Relaxed structures from a DFT study of the aqueous equilibrium [Hf(OH)6]²⁻ + H3PO4 ⇌ [Hf(HPO4)(OH)4(H2O)]²⁻ + H2O; ligand, in any protonation state: phosphate

They can include metastable forms and fragments. Learned potentials proposed many of the starting structures.

A dissolved species (7 H, 1 Hf, 9 O and 1 P atoms, charge -2, singlet), relaxed in B3LYP-D4 in a continuum of water:
18
pbc="F F F"
Hf 0.099 -0.988 -0.536
O -0.806 -0.142 1.208
P -0.691 1.257 1.895
O -1.029 2.335 0.862
O 0.884 1.382 2.253
O -1.456 1.342 3.186
O 0.934 -1.242 -2.385
O -1.779 -1.597 -1.145
O 1.803 0.018 0.24
O 0.603 -2.807 0.226
O -0.442 1.148 -1.364
H -0.722 1.717 -0.568
H -2.574 -1.384 -0.64
H 1.028 -0.537 -3.039
H 1.465 -2.945 0.642
H 2.47 0.367 -0.365
H 1.405 0.935 1.507
H -1.192 1.142 -1.977

A dissolved species (5 H, 1 Hf, 8 O and 1 P atoms, charge -2, singlet), relaxed in B3LYP-D4 in a continuum of water:
15
pbc="F F F"
Hf 0.186 -0.52 -0.718
O 1.336 0.404 0.906
P 0.592 1.803 0.875
O -0.171 1.591 -0.509
O 1.531 2.983 0.851
O -0.453 1.834 1.997
O 1.563 -0.476 -2.197
O -1.426 -0.897 -1.907
O -1.472 -0.445 1.02
O 0.654 -2.363 -0.006
H 1.677 0.289 -2.778
H -2.34 -0.821 -1.603
H -1.252 0.373 1.56
H -1.417 -1.195 1.632
H 0.995 -2.56 0.877

A dissolved species (7 H, 1 Hf, 9 O and 1 P atoms, charge -2, singlet), relaxed in B3LYP-D4 in a continuum of water:
18
pbc="F F F"
Hf -0.928 -0.408 -0.38
O 0.841 -0.837 0.899
P 2.023 0.094 1.208
O 3.068 -0.414 2.141
O 2.68 0.463 -0.196
O 1.392 1.444 1.774
O -0.656 -2.19 -1.392
O 0.59 0.472 -1.637
O -0.877 1.507 0.626
O -2.064 -1.296 1.093
O -2.532 0.242 -1.48
H -1.594 1.655 1.259
H -1.678 -1.637 1.91
H -2.924 -0.327 -2.156
H -0.09 -2.233 -2.174
H 0.388 1.361 -1.963
H 1.914 0.522 -0.895
H 0.447 1.581 1.362

A dissolved species (5 H, 1 Hf, 8 O and 1 P atoms, charge -2, singlet), relaxed in B3LYP-D4 in a continuum of water:
15
pbc="F F F"
Hf 0.034 0.148 -0.804
O 1.228 0.031 1.12
P 0.393 -1.125 1.736
O -0.352 -1.658 0.478
O 1.116 -2.122 2.578
O -0.741 -0.426 2.654
O 1.642 -0.658 -1.796
O 0.525 2.088 -1.252
O -1.478 0.959 0.464
O -1.234 -0.471 -2.271
H -1.214 0.213 2.047
H 2.551 -0.671 -1.468
H 1.266 2.252 -1.851
H -1.543 1.922 0.523
H -2.194 -0.481 -2.158

A dissolved species (7 H, 1 Hf, 9 O and 1 P atoms, charge -2, singlet), relaxed in B3LYP-D4 in a continuum of water:
18
pbc="F F F"
Hf -0.75 -0.597 0.061
O 1.111 -0.171 1.029
P 2.331 0.712 0.607
O 2.812 0.061 -0.796
O 1.828 2.129 0.325
O 3.486 0.618 1.565
O -1.897 0.078 1.648
O 0.47 -0.665 -1.675
O -0.649 1.716 -0.31
O -0.645 -2.544 0.624
O -2.356 -0.702 -1.225
H -3.243 -0.557 -0.87
H -1.353 -3.173 0.432
H -1.242 2.223 0.266
H -2.324 -0.576 2.217
H 0.14 -0.335 -2.522
H 1.983 -0.229 -1.302
H 0.298 2.011 -0.074

A dissolved species (7 H, 1 Hf, 9 O and 1 P atoms, charge -2, singlet), relaxed in B3LYP-D4 in a continuum of water:
18
pbc="F F F"
Hf -0.757 -0.572 0.318
O 1.098 -0.006 1.069
P 2.285 0.923 0.541
O 2.717 0.309 -0.815
O 1.649 2.319 0.32
O 3.409 0.944 1.56
O -1.74 -0.244 2.056
O 0.565 -0.806 -1.559
O -0.753 1.68 -0.162
O -0.605 -2.591 0.468
O -2.326 -0.471 -1.006
H -2.71 -1.304 -1.314
H -1.006 -3.083 1.197
H 0.204 2.057 -0.013
H -2.701 -0.308 2.144
H 0.222 -0.429 -2.382
H 1.487 -0.364 -1.373
H -1.038 1.946 -1.049

A dissolved species (5 H, 1 Hf, 8 O and 1 P atoms, charge -2, singlet), relaxed in B3LYP-D4 in a continuum of water:
15
pbc="F F F"
Hf -0.263 0.545 -0.557
O 0.331 0.673 1.551
P 1.431 -0.468 1.496
O 1.513 -0.589 -0.09
O 2.744 -0.069 2.123
O 0.82 -1.761 2.05
O -0.798 -0.477 -2.249
O -1.952 1.575 -0.1
O -1.256 -1.405 0.397
O 0.702 2.101 -1.411
H -0.643 -0.062 -3.11
H 1.612 2.024 -1.728
H -1.381 -2.127 -0.239
H -2.267 1.78 0.79
H -0.594 -1.741 1.076

A dissolved species (5 H, 1 Hf, 8 O and 1 P atoms, charge -2, singlet), relaxed in B3LYP-D4 in a continuum of water:
15
pbc="F F F"
Hf 0.032 -0.075 0.731
O -1.397 -0.479 -0.96
P -0.298 -0.813 -2.008
O 0.922 -1.07 -1.078
O -0.616 -1.85 -3.031
O 0.023 0.57 -2.782
O 0.55 1.675 -0.379
O -0.584 -1.827 1.62
O -1.237 1.117 1.813
O 1.796 -0.094 1.756
H -0.27 -2.144 2.478
H -1.798 0.714 2.489
H 2.497 0.54 1.555
H 0.118 2.507 -0.139
H 0.26 1.228 -2.066

A dissolved species (7 H, 1 Hf, 9 O and 1 P atoms, charge -2, singlet), relaxed in B3LYP-D4 in a continuum of water:
18
pbc="F F F"
Hf 0.393 0.539 0.681
O 0.84 -0.682 -1.106
P -0.157 -1.346 -2.071
O -1.058 -0.168 -2.657
O 0.408 -2.155 -3.186
O -1.118 -2.239 -1.171
O -1.065 1.393 -0.648
O -1.086 -1.005 1.041
O -0.275 1.843 2.121
O 1.967 1.704 0.015
O 1.578 -0.588 1.955
H 0.052 1.757 3.027
H 2.226 2.484 0.524
H 2.479 -0.281 2.13
H -1.937 1.616 -0.294
H -0.886 -1.604 1.773
H -1.173 0.546 -1.915
H -1.188 -1.816 -0.219

A dissolved species (7 H, 1 Hf, 9 O and 1 P atoms, charge -2, singlet), relaxed in B3LYP-D4 in a continuum of water:
18
pbc="F F F"
Hf 0.476 0.461 0.717
O 0.851 -0.737 -1.089
P -0.176 -1.333 -2.067
O -1.053 -0.109 -2.584
O 0.355 -2.109 -3.223
O -1.141 -2.247 -1.19
O -0.914 1.467 -0.603
O -1.032 -1.059 1.044
O -0.206 1.671 2.226
O 2.045 1.649 0.076
O 1.698 -0.721 1.902
H 0.043 1.486 3.141
H 2.388 2.358 0.636
H 2.637 -0.503 1.968
H -1.779 1.698 -0.235
H -1.895 -0.743 1.346
H -1.095 0.611 -1.833
H -1.2 -1.84 -0.232

A dissolved species with 12 outer waters (31 H, 1 Hf, 21 O and 1 P atoms, charge -2, singlet), relaxed in B3LYP-D4 in a continuum of water:
54
pbc="F F F"
Hf 1.192 -1.138 -1.283
O 0.236 -0.394 0.455
P 0.391 0.866 1.331
O 0.075 2.104 0.488
O 1.943 0.904 1.738
O -0.421 0.76 2.608
O 2.188 -1.349 -3.071
O -0.65 -1.511 -2.153
O 2.942 -0.364 -0.348
O 1.422 -2.999 -0.462
O 0.926 1.111 -1.911
H 0.655 1.634 -1.112
H -1.457 -1.472 -1.591
H 1.663 -1.563 -3.862
H 2.226 -3.096 0.084
H 3.606 0 -0.961
H 2.486 0.505 0.983
H 0.155 1.188 -2.526
O 4.36 0.256 -2.911
H 5.148 -0.294 -3.033
H 3.594 -0.353 -3.084
O -1.453 0.927 -3.276
H -1.269 -0.004 -3.008
H -1.936 1.294 -2.505
O 3.85 -2.45 1.125
H 3.536 -2.289 2.028
H 3.589 -1.634 0.62
O 0.506 -0.915 4.56
H 1.353 -0.544 4.849
H 0.195 -0.299 3.852
O -2.163 -1.472 2.162
H -1.522 -2.191 1.952
H -1.6 -0.691 2.354
O -0.543 4.48 1.587
H -1.024 4.973 0.907
H -0.274 3.63 1.147
O -4.151 2.489 1.235
H -3.477 2.601 1.958
H -4.582 3.354 1.159
O -2.383 1.79 -0.76
H -3.061 2.108 -0.118
H -1.516 1.934 -0.31
O -2.896 -0.967 -0.512
H -2.672 -1.155 0.429
H -2.728 -0.001 -0.608
O -0.212 -2.178 -4.746
H -0.14 -3.142 -4.812
H -0.472 -2.007 -3.805
O -2.187 2.78 3.104
H -1.582 2.008 2.964
H -1.695 3.516 2.675
O -0.456 -3.552 1.452
H 0.216 -3.335 0.751
H 0.067 -3.85 2.211

A dissolved species with 12 outer waters (31 H, 1 Hf, 21 O and 1 P atoms, charge -2, singlet), relaxed in B3LYP-D4 in a continuum of water:
54
pbc="F F F"
Hf -0.096 -0.542 -1.858
O -0.308 -0.018 0.22
P 0.185 1.224 1.024
O -0.413 2.482 0.412
O 1.777 1.237 0.796
O -0.052 1.069 2.512
O 0.102 -0.411 -3.925
O -2.093 -1.061 -1.942
O 1.862 0.279 -1.574
O 0.568 -2.436 -1.538
O -0.717 1.673 -2.109
H -0.681 2.126 -1.218
H -2.531 -1.326 -1.118
H 0.359 -1.223 -4.387
H 1.528 -2.53 -1.38
H 2.183 0.802 -2.332
H 1.961 0.944 -0.17
H -1.656 1.709 -2.421
O -1.754 0.848 -5.445
H -1.057 0.362 -4.926
H -2.094 0.198 -6.078
O -0.518 3.093 4.253
H 0.259 3.13 4.83
H -0.334 2.344 3.63
O -0.423 4.757 1.949
H -0.45 4.339 2.835
H -0.408 3.976 1.345
O -3.22 1.16 -3.096
H -2.851 1.082 -4.006
H -2.97 0.297 -2.677
O -0.824 -3.925 0.236
H -0.3 -3.414 -0.441
H -1.306 -4.594 -0.272
O 3.219 -0.753 2.268
H 2.78 -0.104 1.682
H 2.734 -0.631 3.114
O 1.57 -0.085 4.42
H 1.01 0.356 3.739
H 1.014 -0.835 4.728
O 2.093 1.457 -4.257
H 1.374 0.776 -4.246
H 2.792 1.073 -4.807
O -0.26 -2.101 5.13
H -0.926 -1.645 4.55
H -0.058 -2.932 4.674
O -1.94 -0.644 3.564
H -2.196 -1.156 2.763
H -1.293 0.01 3.205
O 3.399 -1.905 -1.105
H 3.908 -2.1 -1.906
H 2.929 -1.051 -1.303
O -2.335 -1.733 1.038
H -1.883 -2.584 0.826
H -1.658 -1.062 0.793

A dissolved species with 12 outer waters (31 H, 1 Hf, 21 O and 1 P atoms, charge -2, singlet), relaxed in B3LYP-D4 in a continuum of water:
54
pbc="F F F"
Hf -0.811 0.524 -0.728
O 0.873 0.622 0.703
P 1.813 1.811 0.976
O 2.883 1.584 1.995
O 2.463 2.189 -0.421
O 0.891 3.026 1.397
O -0.162 -1.314 -1.401
O 0.677 1.467 -2.013
O -1.137 2.568 -0.061
O -2.037 -0.226 0.744
O -2.312 0.705 -2.114
H -1.984 2.646 0.416
H -1.803 -0.701 1.571
H -2.779 1.533 -2.284
H 0.55 -1.319 -2.065
H 0.327 2.265 -2.449
H 1.763 1.947 -1.183
H 0.001 2.963 0.858
O 1.168 -1.572 2.345
H 1.073 -0.8 1.74
H 1.759 -1.237 3.057
O 2.723 -0.116 4.135
H 3.631 -0.416 4.291
H 2.797 0.551 3.409
O 4.548 -0.587 1.114
H 4.501 -0.426 0.147
H 4.007 0.139 1.486
O -2.117 -3.947 1.179
H -1.214 -3.807 0.803
H -2.709 -3.398 0.613
O -3.737 -2.149 -0.203
H -3.7 -2.063 -1.182
H -3.167 -1.403 0.118
O -3.475 -1.57 -2.943
H -3.076 -0.688 -2.703
H -4.321 -1.358 -3.365
O 2.097 -0.509 -3.117
H 1.568 0.294 -2.851
H 2.138 -0.489 -4.085
O 0.429 -3.357 0.257
H 0.215 -2.611 -0.368
H 0.808 -2.902 1.035
O 4.276 0.308 -1.555
H 3.784 1.05 -1.148
H 3.607 -0.089 -2.157
O -0.796 4.02 -2.301
H -0.193 4.745 -2.085
H -0.966 3.561 -1.433
O -3.607 1.885 1.443
H -3.101 1.061 1.213
H -4.386 1.865 0.867
O -1.496 -1.847 2.984
H -1.764 -2.637 2.463
H -0.519 -1.791 2.855

A dissolved species with 12 outer waters (31 H, 1 Hf, 21 O and 1 P atoms, charge -2, singlet), relaxed in B3LYP-D4 in a continuum of water:
54
pbc="F F F"
Hf -0.755 0.388 -0.391
O 1.137 0.264 0.76
P 2.068 1.424 1.149
O 3.234 1.076 2.016
O 2.577 2.052 -0.223
O 1.171 2.52 1.853
O -0.172 -1.169 -1.651
O 0.438 1.722 -1.594
O -1.098 2.161 0.781
O -1.529 -0.867 1.066
O -2.563 0.668 -1.328
H -1.821 2.037 1.423
H -0.987 -1.229 1.797
H -2.873 -0.099 -1.84
H 0.378 -0.932 -2.42
H 0.023 2.596 -1.712
H 1.783 2.013 -0.886
H 0.195 2.47 1.489
O -1.185 4.163 -1.087
H -1.194 3.527 -0.33
H -1.945 3.865 -1.635
O 2.149 -0.186 4.344
H 2.561 0.238 3.562
H 1.442 -0.754 3.972
O 1.559 0.253 -3.504
H 1.457 0.584 -4.408
H 1.118 0.924 -2.91
O 4.542 -1.351 1.524
H 3.739 -1.881 1.341
H 4.17 -0.457 1.687
O -3.189 0.819 2.468
H -4.018 0.878 1.971
H -2.648 0.154 1.971
O -2.662 -2.16 -2.436
H -1.74 -1.861 -2.258
H -2.992 -2.4 -1.541
O 0.494 -3.609 -0.817
H 0.231 -2.716 -1.184
H 0.995 -4.038 -1.526
O 0.155 -1.874 3.152
H 0.803 -2.232 2.494
H -0.146 -2.636 3.669
O 1.926 -2.344 1.153
H 1.503 -2.89 0.446
H 1.69 -1.416 0.922
O 3.919 0.146 -1.992
H 3.161 0.146 -2.616
H 3.632 0.769 -1.299
O -3.341 -2.665 0.248
H -4.208 -2.321 0.508
H -2.683 -1.997 0.593
O -3.281 2.952 -2.516
H -3.064 2.081 -2.077
H -4.157 3.193 -2.179
